Relaxed point defects in NFZn2 (Pna21)

Each is one defect in a periodic cell, named by the atoms that it adds and removes. Nearby atoms may have rearranged, and its site needn't be the most stable one. Unless it was free, the lattice is the bulk crystal's, which may come from another functional.

One F vacancy (F15N16Zn32, charge -1), relaxed in r2SCAN:
63
Lattice="-5.9401 -6.5702 5.4313 5.9401 -6.5702 5.4313 -5.9401 6.5702 5.4313" pbc="T T T"
Zn 0.536 -2.267 2.264
Zn -2.495 -1.058 2.397
N -0.661 -0.84 2.74
Zn -0.21 -0.583 4.562
Zn -3.337 -2.793 4.672
Zn 2.396 -5.609 4.849
Zn -3.49 -5.648 4.96
Zn -0.593 -4.307 5.039
Zn -3.465 1.079 5.108
N 3.594 -4.185 5.327
N -5.338 -5.795 5.387
F -5.457 -2.495 5.407
F 0.354 -2.446 5.438
F -2.499 -0.785 5.443
N 0.603 -5.746 5.479
N -5.288 0.853 5.507
F -5.518 4.123 5.503
N -2.414 -4.18 5.572
Zn -5.803 -6.011 7.195
Zn 3.223 -3.94 7.169
Zn 0.25 -5.98 7.324
Zn -5.559 0.601 7.38
Zn -2.904 -4.399 7.484
Zn 0.521 -2.317 7.634
Zn -2.418 -1.209 7.58
Zn 0.468 -8.801 7.72
Zn -5.378 -2.283 7.699
Zn -2.615 -6.942 8.017
F -6.507 -4.139 8.112
N -3.575 -2.648 8.081
N -0.625 -0.85 8.086
N 2.278 -9.071 8.241
N -3.548 -8.684 8.154
N -0.703 -7.388 8.199
F 2.541 -5.727 8.178
N -6.541 -0.855 8.151
F -3.578 0.575 8.218
F -0.325 -4.133 8.259
F -6.195 2.47 8.267
Zn -9.025 -2.694 9.769
Zn -3.073 -9.278 9.867
Zn -0.321 -0.657 9.95
Zn -0.242 -7.124 10.028
Zn -3.475 -5.479 9.958
Zn -3.203 -2.65 9.951
Zn -6.266 -0.582 10.013
Zn -0.516 -10.911 10.273
Zn -6.389 -4.291 10.373
Zn -0.538 -4.292 10.492
F -8.367 -0.849 10.657
N -5.205 -5.714 10.815
N -8.212 -4.027 10.839
F -2.475 -0.857 10.827
F -2.349 -7.429 10.875
N -2.387 -4.124 10.862
F -5.432 -2.449 10.902
Zn -8.544 -3.272 12.494
Zn -2.933 -3.897 12.631
Zn -5.609 -6.016 12.651
Zn -2.392 -7.56 12.964
N -3.565 -9.016 13.421
F -3.506 -5.779 13.557
F -6.342 -4.126 13.565

One N vacancy (F16N15Zn32, charge +3), loosely relaxed in r2SCAN:
63
Lattice="-5.9401 -6.5702 5.4313 5.9401 -6.5702 5.4313 -5.9401 6.5702 5.4313" pbc="T T T"
Zn 0.492 -2.159 2.278
Zn -2.413 -0.834 2.286
N -0.604 -0.696 2.749
Zn -3.273 -2.799 4.454
Zn -0.454 -0.759 4.711
Zn 2.484 -5.592 4.859
Zn -0.467 -4.258 4.874
Zn -3.47 0.96 4.948
N -2.339 -4.181 5.336
N 0.679 -5.69 5.425
N 3.654 -4.196 5.419
F -5.308 -2.583 5.366
N -5.295 0.826 5.421
F 0.476 -2.466 5.487
F -2.403 -0.866 5.461
N -2.357 2.414 5.501
F -5.659 4.161 5.552
Zn -2.719 -3.876 7.148
Zn 0.212 -5.899 7.242
Zn -5.756 0.669 7.242
Zn -2.958 2.716 7.241
Zn 3.266 -3.993 7.26
Zn 0.611 -8.702 7.542
Zn -5.392 -2.188 7.612
Zn -2.423 -0.954 7.625
Zn -2.496 -7.633 7.7
Zn 0.544 -2.246 7.723
F -3.522 -5.685 8.007
N -3.57 -2.434 8.035
N 2.397 -8.886 8.102
N -0.665 -7.393 8.072
F -0.52 -4.077 8.137
F -3.494 0.802 8.146
F -6.461 2.52 8.132
F 2.44 -5.701 8.186
F -6.38 -3.977 8.176
N -6.577 -0.783 8.153
N -0.591 -0.753 8.18
N -3.668 -9.026 8.252
Zn -5.48 -5.726 8.266
Zn -3.311 -2.92 9.81
Zn -0.22 -7.068 9.86
Zn -9.087 -2.787 9.91
Zn -5.988 -0.57 9.918
Zn -0.685 -10.398 10.044
Zn -0.714 -1.045 10.017
Zn -8.845 0.785 10.012
Zn -3.341 -9.304 10.095
Zn -0.509 -4.332 10.305
Zn -3.458 -5.667 10.62
Zn -6.46 -4.259 10.611
N -5.337 -5.798 10.773
N -2.327 -4.163 10.814
F -5.385 -2.473 10.833
F -2.522 -7.477 10.915
F -8.848 -0.913 10.913
F -2.447 -0.821 10.9
Zn -2.612 -3.597 12.561
Zn -5.561 -5.955 12.713
Zn -2.398 -7.727 13.048
N -3.583 -9.119 13.537
F -3.567 -5.907 13.595
F -6.017 -4.108 13.66

One N vacancy (F16N15Zn32, charge +1), relaxed in r2SCAN:
63
Lattice="-5.9401 -6.5702 5.4313 5.9401 -6.5702 5.4313 -5.9401 6.5702 5.4313" pbc="T T T"
Zn -2.388 -0.951 2.226
Zn 0.54 -2.262 2.356
N -0.551 -0.728 2.623
Zn -3.266 -2.711 4.537
Zn -0.329 -0.605 4.549
Zn 2.484 -5.523 4.93
Zn -3.456 0.935 4.887
Zn -3.798 -5.638 4.959
Zn -0.67 -4.346 4.964
N 0.658 -5.662 5.423
N -2.533 -4.253 5.392
N 3.821 -4.244 5.438
F -5.396 -2.595 5.445
F -2.428 -0.84 5.373
N -5.294 0.85 5.379
N -2.343 2.436 5.367
F -5.516 4.177 5.461
F 0.048 -2.429 5.551
Zn -2.853 2.718 7.142
Zn 0.237 -5.96 7.245
Zn -5.587 -5.865 7.177
Zn 3.215 -3.875 7.192
Zn -2.76 -3.806 7.202
Zn -5.698 0.597 7.202
Zn -2.514 -7.54 7.593
Zn -5.386 -2.269 7.603
Zn 0.561 -8.799 7.684
Zn 0.461 -2.212 7.669
Zn -8.376 -1.022 7.722
Zn -2.364 -0.932 7.814
F -3.621 -5.756 7.956
N 2.392 -8.955 8.127
N -0.677 -7.402 8.09
F 2.5 -5.724 8.118
F -6.241 -4.129 8.087
F -0.506 -4.075 8.144
N -3.558 -2.38 8.144
N -6.544 -0.829 8.131
F -3.477 0.852 8.149
N -3.569 -9.045 8.2
F -6.479 2.494 8.158
N -0.557 -0.71 8.341
Zn -2.843 -9.366 9.89
Zn -0.326 -7.087 9.924
Zn -9.2 -2.735 9.896
Zn -5.988 -0.555 9.9
Zn -3.232 -2.79 9.95
Zn -0.316 -0.565 10.234
Zn -0.5 -4.256 10.328
Zn -0.277 -11.063 10.424
Zn -6.43 -4.294 10.429
Zn -3.501 -5.62 10.507
F -2.375 -7.436 10.84
F -5.409 -2.458 10.844
N -5.328 -5.78 10.893
N -2.325 -4.174 10.866
F -8.905 -0.851 10.921
F -2.37 -0.813 10.864
Zn -2.641 -3.796 12.69
Zn -5.604 -5.941 12.767
N -3.631 -9.037 13.492
F -3.552 -5.799 13.7
F -6.11 -4.134 13.806

One N vacancy (F16N15Zn32, charge -1), loosely relaxed in r2SCAN:
63
Lattice="-5.9401 -6.5702 5.4313 5.9401 -6.5702 5.4313 -5.9401 6.5702 5.4313" pbc="T T T"
Zn 0.506 -2.154 2.209
N -0.638 -0.683 2.564
Zn -3.299 -2.883 4.525
Zn -0.414 -0.531 4.466
Zn -3.476 0.972 4.908
Zn -3.428 -5.974 5.024
Zn 2.389 -5.545 4.962
Zn -0.653 -4.297 4.985
F -2.421 -0.816 5.247
N -2.408 2.507 5.348
N 0.572 -5.68 5.448
N -2.518 -4.335 5.446
N 3.619 -4.161 5.421
F -5.44 -2.486 5.443
F 0.109 -2.401 5.509
N -5.293 0.864 5.454
F -5.514 4.043 5.505
Zn -6.009 -5.814 6.894
Zn -2.901 2.747 7.134
Zn 3.208 -3.874 7.24
Zn 0.264 -5.978 7.29
Zn -2.791 -3.895 7.269
Zn -5.662 0.662 7.298
Zn 3.476 -7.598 7.61
Zn 0.498 -2.23 7.63
Zn 0.566 -8.851 7.73
Zn -2.384 -7.58 7.74
Zn -5.379 -2.214 7.653
Zn -2.307 -0.982 7.984
N 2.393 -9.068 8.138
F 2.43 -5.757 8.134
F -0.489 -4.063 8.14
N -3.552 -2.397 8.146
N -6.555 -0.787 8.139
N -3.627 -8.983 8.152
N -0.563 -7.411 8.225
F -3.326 -5.746 8.169
F -6.435 -3.98 8.219
F -3.474 0.854 8.168
F -6.442 2.539 8.197
N -0.488 -0.705 8.342
Zn -3.13 -9.322 9.923
Zn -3.313 -2.691 10.026
Zn -9.215 -2.525 9.974
Zn -6.189 -0.592 9.999
Zn -0.233 -7.182 10.073
Zn -3.553 -5.583 10.325
Zn -0.548 -4.316 10.332
Zn -6.507 -4.25 10.348
Zn -0.462 -11.032 10.437
F -2.443 -7.415 10.824
N -5.382 -5.732 10.808
N -2.37 -4.157 10.79
F -5.38 -2.489 10.868
F -2.82 -0.867 10.935
F -7.937 -1.038 11.053
Zn -2.681 -3.901 12.632
Zn -5.637 -5.95 12.665
Zn -2.433 -7.561 13.056
F -3.44 -5.739 13.279
N -3.604 -9.012 13.514
F -6.201 -4.151 13.827
Zn -5.404 -7.096 15.413

One Zn vacancy (F16N16Zn31, charge -2), relaxed in r2SCAN:
63
Lattice="-5.9401 -6.5702 5.4313 5.9401 -6.5702 5.4313 -5.9401 6.5702 5.4313" pbc="T T T"
Zn 0.842 -1.314 1.636
N -0.834 -0.402 2.206
Zn -2.498 -1.168 2.316
Zn -0.174 0.104 3.8
Zn -3.371 -2.668 4.726
Zn -0.562 -4.28 4.944
Zn -3.539 0.994 4.915
Zn 2.353 -5.604 5.071
Zn -3.465 -5.518 5.3
F -5.301 3.957 5.289
F 0.701 -2.698 5.428
N -2.413 2.473 5.354
N 0.533 -5.757 5.476
N 3.728 -4.334 5.475
F -2.7 -0.817 5.532
N -5.329 0.846 5.518
N -5.032 -6.396 5.633
N -2.349 -4.061 5.555
F -5.286 -2.356 5.58
Zn -6.691 -5.482 6.231
Zn -2.898 2.845 7.13
Zn 3.196 -3.746 7.194
Zn 0.328 -6.048 7.334
Zn -2.585 -3.844 7.44
Zn 0.488 -2.333 7.43
Zn -5.657 0.643 7.372
Zn -5.401 -2.264 7.695
Zn -2.518 -0.95 7.693
Zn 0.527 -9.017 7.769
Zn -2.298 -7.64 7.845
N -0.629 -0.822 7.909
N -3.711 -8.894 8.136
F -0.496 -4.084 8.147
F -6.601 -3.91 8.111
F -3.526 0.883 8.142
F 2.274 -5.739 8.216
N -3.589 -2.433 8.237
N -6.575 -0.826 8.164
N 2.344 -9.146 8.266
N -0.494 -7.481 8.264
F -3.066 -5.715 8.27
F -6.629 2.301 8.28
Zn 0.154 -0.465 9.532
Zn -3.134 -9.51 9.88
Zn -9.245 -2.68 9.893
Zn -6.323 -0.596 10.028
Zn -0.201 -7.215 10.112
Zn -3.263 -2.657 10.091
Zn -3.381 -5.535 10.355
Zn -6.5 -4.06 10.411
Zn -0.526 -4.281 10.49
N -5.274 -5.554 10.571
F -2.456 -7.411 10.843
F -5.431 -2.4 10.901
F -8.207 -0.935 10.946
F -2.775 -0.871 10.916
N -2.329 -4.065 10.953
Zn -5.811 -6.05 12.284
Zn -2.615 -3.976 12.84
Zn -2.444 -7.509 13.061
F -6.483 -4.142 13.085
F -3.54 -5.791 13.324
N -3.653 -8.932 13.503

One interstitial F atom (F17N16Zn32, charge +1), relaxed in r2SCAN:
65
Lattice="-5.9401 -6.5702 5.4313 5.9401 -6.5702 5.4313 -5.9401 6.5702 5.4313" pbc="T T T"
Zn -2.379 -0.957 2.255
Zn 0.519 -2.312 2.402
N -0.564 -0.766 2.743
Zn -3.169 -2.976 4.292
Zn -0.327 -0.638 4.648
Zn -3.434 -5.779 4.886
Zn -0.487 -4.366 4.994
Zn -3.468 0.925 4.972
Zn 2.493 -5.59 5.084
N -5.28 -6.03 5.226
F -5.483 -2.508 5.228
N -2.356 -4.265 5.362
N 0.676 -5.792 5.498
N 3.755 -4.236 5.516
F -2.301 -0.766 5.487
N -5.269 0.734 5.509
N -2.376 2.392 5.524
F 0.255 -2.478 5.576
F -5.669 4.008 5.647
F -5.004 -4.212 7.048
Zn -2.924 -3.599 6.999
Zn -5.479 -6.095 7.201
Zn 3.349 -3.868 7.334
Zn -2.876 2.751 7.26
Zn 0.32 -5.919 7.361
Zn -5.594 0.618 7.37
Zn 0.526 -8.84 7.603
Zn -8.321 -0.979 7.622
Zn -2.385 -7.608 7.731
Zn -5.483 -2.363 7.699
Zn 0.564 -2.276 7.673
Zn -2.41 -0.752 7.65
N 2.381 -8.986 8.017
N -3.561 -2.2 8.085
N -0.575 -7.396 8.165
F -3.518 -5.972 8.198
F 2.509 -5.755 8.205
N -6.516 -0.828 8.184
N -0.593 -0.829 8.23
F -3.499 0.895 8.202
N -3.583 -9.003 8.286
F -0.235 -4.121 8.265
F -6.29 2.436 8.262
F -6.854 -3.79 8.572
Zn -3.078 -2.852 9.747
Zn -8.994 -2.78 9.899
Zn -2.987 -9.376 10.017
Zn -0.201 -7.252 10.018
Zn -6.152 -0.664 10.048
Zn -0.418 -0.923 10.121
Zn -0.381 -10.991 10.335
Zn -3.52 -5.711 10.289
Zn -0.479 -4.425 10.382
Zn -6.471 -4.361 10.519
N -2.339 -4.256 10.714
F -2.393 -7.46 10.892
N -5.301 -5.803 10.935
F -5.535 -2.492 10.915
F -8.283 -0.898 10.881
F -2.358 -0.898 10.878
Zn -2.814 -3.805 12.445
Zn -5.536 -5.987 12.818
F -3.466 -5.74 13.52
N -3.553 -8.974 13.565
F -6.204 -4.162 13.637

One interstitial F atom (F17N16Zn32, charge -1), relaxed in r2SCAN:
65
Lattice="-5.9401 -6.5702 5.4313 5.9401 -6.5702 5.4313 -5.9401 6.5702 5.4313" pbc="T T T"
Zn 0.515 -2.295 2.251
N -0.661 -0.861 2.688
Zn -3.235 -2.482 4.378
Zn -0.254 -0.491 4.485
Zn -3.383 -5.489 4.927
Zn -0.491 -4.248 4.9
Zn -3.413 1.071 4.916
Zn 2.411 -5.567 5.026
N -2.313 -3.896 5.165
N -5.209 -5.727 5.447
N 0.576 -5.74 5.433
F -5.378 -2.501 5.431
N -5.225 0.837 5.394
N 3.618 -4.16 5.455
F 0.583 -2.467 5.466
F -2.489 -0.762 5.475
N -2.319 2.534 5.452
F -5.448 4.103 5.46
Zn -2.663 -3.735 7.024
F -2.17 -5.687 7.097
Zn -0.064 -6.067 7.194
Zn -5.591 0.568 7.222
Zn -5.611 -6.01 7.28
Zn 3.281 -3.909 7.31
Zn -2.69 2.768 7.275
Zn 3.487 -7.548 7.526
Zn 0.496 -8.935 7.573
Zn -5.394 -2.318 7.636
Zn 0.557 -2.284 7.667
Zn -2.469 -0.98 7.704
N 2.329 -8.99 7.965
Zn -2.552 -7.497 7.957
N -3.571 -2.499 8.106
N -6.517 -0.851 8.057
F -3.486 0.795 8.139
F -6.41 2.421 8.053
N -3.629 -9.06 8.222
N -0.648 -7.581 8.212
F 2.695 -5.711 8.217
F -6.43 -4.114 8.172
F -0.309 -4.109 8.214
N -0.646 -0.904 8.228
F -4.006 -6.079 8.594
Zn -0.036 -7.187 9.917
Zn -3.161 -2.8 9.914
Zn -6.239 -0.56 9.903
Zn -9.134 -2.634 9.96
Zn -0.173 -0.602 10.031
Zn -3.286 -9.288 10.08
Zn -0.493 -4.339 10.32
Zn -0.502 -10.907 10.405
Zn -6.445 -4.23 10.393
Zn -3.555 -5.571 10.539
F -8.344 -0.787 10.523
F -5.453 -2.443 10.789
F -2.478 -0.821 10.814
F -2.642 -7.435 10.927
N -2.301 -4.173 10.865
N -5.399 -5.713 10.971
Zn -2.607 -3.897 12.727
Zn -5.819 -6.018 12.751
Zn -2.418 -7.568 13.062
N -3.561 -9.015 13.551
F -3.351 -5.716 13.555
F -6.459 -4.171 13.629

One interstitial Zn atom (F16N16Zn33, charge +2), relaxed in r2SCAN:
65
Lattice="-5.9401 -6.5702 5.4313 5.9401 -6.5702 5.4313 -5.9401 6.5702 5.4313" pbc="T T T"
Zn 0.538 -2.251 2.144
Zn -2.435 -1.136 2.356
N -0.621 -0.83 2.677
N 2.283 -2.546 2.799
Zn -0.14 -0.494 4.445
Zn -3.237 -2.809 4.656
Zn 2.52 -2.804 4.66
Zn -3.662 -5.565 4.757
Zn -0.413 -4.167 4.777
Zn 2.429 -5.647 4.979
Zn -3.442 0.944 5.05
N -5.304 0.84 5.331
N -5.422 -5.638 5.381
F -5.536 -2.412 5.366
F 0.484 -2.448 5.423
F -5.433 4.154 5.443
N 0.554 -5.732 5.546
N -2.27 -4.378 5.494
N 3.524 -4.173 5.477
F -2.597 -0.985 5.472
N -2.322 2.412 5.493
Zn -1.386 -6.079 6.325
Zn -5.824 -5.929 7.182
Zn -2.87 -3.887 7.242
Zn -5.671 0.606 7.166
Zn 3.318 -3.784 7.295
Zn -2.685 2.659 7.332
Zn 0.733 -5.753 7.545
Zn -5.478 -2.312 7.534
Zn 0.486 -8.761 7.631
Zn -2.495 -1.025 7.639
Zn 0.551 -2.214 7.759
N -0.651 -7.192 7.944
Zn -8.341 -0.987 7.895
Zn -2.488 -7.69 8.066
F -6.498 -4.078 8.141
N -3.673 -2.454 8.122
N -6.494 -0.798 8.117
F -3.413 -5.755 8.197
F 2.568 -5.776 8.229
F -0.287 -4.084 8.212
N -0.687 -0.826 8.151
F -3.51 0.786 8.214
F -6.388 2.484 8.186
N 2.266 -9.073 8.257
Zn -0.365 -7.114 9.921
Zn -3.211 -2.728 9.932
Zn -5.842 -0.649 9.859
Zn -9.208 -2.765 10.048
Zn -0.38 -0.528 9.992
Zn -0.628 -10.778 10.274
Zn -3.426 -5.567 10.4
Zn -6.449 -4.255 10.401
Zn -0.484 -4.226 10.403
F -2.373 -7.383 10.644
F -8.569 -0.807 10.763
N -5.263 -5.688 10.855
N -2.31 -4.093 10.874
F -5.398 -2.438 10.889
F -2.523 -0.859 10.86
Zn -5.759 -6.053 12.615
Zn -2.83 -3.847 12.654
N -3.575 -9.003 13.636
F -3.447 -5.744 13.574
F -6.532 -3.94 13.595

F in place of one N atom (F17N15Zn32, charge +2), relaxed in r2SCAN:
64
Lattice="-5.9401 -6.5702 5.4313 5.9401 -6.5702 5.4313 -5.9401 6.5702 5.4313" pbc="T T T"
Zn 0.487 -2.24 2.276
Zn -2.44 -0.891 2.256
N -0.61 -0.747 2.68
Zn -3.247 -2.72 4.504
Zn -0.343 -0.65 4.6
Zn -3.264 -5.7 4.774
Zn 2.453 -5.581 4.884
Zn -0.528 -4.265 4.906
Zn -3.452 0.946 4.936
N 0.642 -5.698 5.415
N -2.379 -4.155 5.377
N 3.646 -4.197 5.424
F -5.342 -2.547 5.397
F -2.382 -0.842 5.434
N -5.286 0.834 5.406
F -5.33 -5.732 5.458
F 0.424 -2.459 5.456
N -2.333 2.419 5.453
F -5.593 4.165 5.518
Zn 0.193 -5.939 7.228
Zn 3.185 -3.948 7.234
Zn -2.694 -3.826 7.196
Zn -5.729 0.629 7.229
Zn -2.902 2.713 7.21
Zn 0.575 -8.76 7.598
Zn -5.378 -2.217 7.634
Zn -2.495 -7.622 7.687
Zn -5.541 -5.805 7.651
Zn 0.498 -2.23 7.712
Zn -2.401 -0.945 7.687
F -3.566 -5.708 7.946
N 2.378 -8.936 8.118
N -0.668 -7.4 8.095
F -0.53 -4.087 8.131
F -6.315 -4.048 8.068
N -3.56 -2.407 8.098
N -6.575 -0.816 8.126
F -3.51 0.824 8.139
F -6.486 2.495 8.13
N -3.653 -9.04 8.217
F 2.467 -5.714 8.171
N -0.596 -0.748 8.251
Zn -0.251 -7.095 9.901
Zn -9.104 -2.773 9.906
Zn -3.27 -2.843 9.889
Zn -6.057 -0.563 9.907
Zn -3.259 -9.31 10.041
Zn -0.535 -0.816 10.135
Zn -0.554 -10.622 10.212
Zn -0.502 -4.309 10.314
Zn -3.48 -5.635 10.549
Zn -6.432 -4.299 10.539
N -2.32 -4.166 10.837
F -5.404 -2.469 10.846
F -2.489 -7.46 10.889
N -5.316 -5.795 10.873
F -8.77 -0.902 10.911
F -2.407 -0.804 10.898
Zn -2.63 -3.704 12.627
Zn -5.582 -5.966 12.759
Zn -2.428 -7.672 13.071
N -3.618 -9.077 13.538
F -3.562 -5.861 13.668
F -6.086 -4.12 13.715

N in place of one F atom (F15N17Zn32, charge -2), relaxed in r2SCAN:
64
Lattice="-5.9401 -6.5702 5.4313 5.9401 -6.5702 5.4313 -5.9401 6.5702 5.4313" pbc="T T T"
Zn -2.394 -1.017 2.196
Zn 0.574 -2.33 2.316
N -0.572 -0.838 2.631
Zn -0.188 -0.451 4.429
Zn -3.229 -2.647 4.513
Zn -3.484 -5.535 4.894
Zn -3.518 1.043 4.935
Zn 2.392 -5.575 4.979
Zn -0.556 -4.275 5.015
N -5.297 -5.826 5.361
N -2.382 -4.054 5.42
F 0.524 -2.484 5.445
F -2.52 -0.787 5.401
N -5.319 0.807 5.449
N -2.363 2.48 5.416
F -5.413 4.071 5.421
N 0.574 -5.75 5.476
N 3.581 -4.174 5.489
F -5.508 -2.501 5.458
Zn -5.251 -6.096 7.292
Zn 0.14 -6.026 7.298
Zn -2.943 -4.105 7.29
Zn -5.607 0.646 7.32
Zn -2.622 2.753 7.259
Zn 3.311 -3.906 7.357
Zn 0.545 -2.317 7.621
Zn -2.424 -1.036 7.55
Zn 0.486 -8.87 7.67
Zn -5.438 -2.219 7.689
Zn -2.58 -7.367 7.896
N -3.607 -2.419 8.05
N 2.326 -8.981 8.11
N -3.537 -5.729 8.12
N -0.625 -0.881 8.103
N -6.577 -0.766 8.145
N -3.54 -9.059 8.199
N -0.672 -7.476 8.201
F 2.59 -5.744 8.201
F -0.316 -4.157 8.221
F -6.558 -3.967 8.217
F -3.494 0.815 8.181
F -6.364 2.447 8.187
Zn -3.143 -2.686 9.848
Zn -3.185 -9.291 10.032
Zn -0.29 -7.208 10.038
Zn -3.547 -5.465 10.032
Zn -9.198 -2.639 9.988
Zn -0.284 -0.66 9.953
Zn -6.307 -0.588 10.014
Zn -6.475 -4.261 10.372
Zn -0.544 -4.331 10.394
Zn -0.549 -10.976 10.488
F -8.372 -0.802 10.708
N -2.369 -4.099 10.831
F -2.468 -0.826 10.835
F -2.403 -7.477 10.916
N -5.293 -5.676 10.886
F -5.552 -2.423 10.888
Zn -2.818 -3.864 12.628
Zn -5.668 -6.008 12.692
Zn -2.441 -7.554 13.044
F -3.483 -5.708 13.517
F -6.449 -4.144 13.55
N -3.576 -9.003 13.561
